Relaxed surfaces of Ag3TaSe4 (P-43m)

Miller indices refer to the conventional cell with roughly a = 6.1 Å. A slab's termination, or an adsorbate's site, needn't be the most stable one. Unless it was free, the lattice is the bulk crystal's, which may come from another functional.

A (110) slab (15 Ag, 20 Se and 5 Ta atoms), relaxed in r2SCAN+rVV10 with the first 12 atoms held:
40
Lattice="6.152 0 0 0 8.7002 0 0 0 36.6506" pbc="T T F"
Se 1.428 0 15.995
Ag 0 2.175 16.15
Ag 0 6.525 16.15
Se 1.428 4.35 16.306
Se 4.724 2.33 18.325
Ta 0 4.35 18.325
Ag 3.076 4.35 18.325
Se 4.724 6.37 18.325
Se 1.428 4.35 20.345
Ag 0 2.175 20.5
Ag 0 6.525 20.5
Se 1.428 0 20.656
Se 1.434 4.431 7.617
Ag 0.495 6.744 8.128
Se 4.906 2.324 9.373
Ag 3.138 4.229 9.595
Ta 0.059 4.341 9.648
Se 4.726 6.365 9.781
Ag 6.066 2.085 11.69
Se 1.496 4.208 11.658
Ag 0.114 6.394 11.917
Se 1.428 8.656 11.96
Se 4.742 2.015 13.947
Ag 3.08 0.013 13.978
Se 4.718 6.674 13.994
Ta 0.002 8.689 13.974
Ag 3.08 0.013 22.673
Se 4.742 2.015 22.704
Se 4.718 6.674 22.657
Ta 0.002 8.689 22.676
Ag 0.114 6.394 24.734
Se 1.428 8.656 24.691
Ag 6.066 2.085 24.961
Se 1.496 4.208 24.992
Se 4.726 6.365 26.87
Ta 0.059 4.341 27.003
Ag 3.138 4.229 27.055
Se 4.906 2.324 27.277
Ag 0.495 6.744 28.522
Se 1.434 4.431 29.034
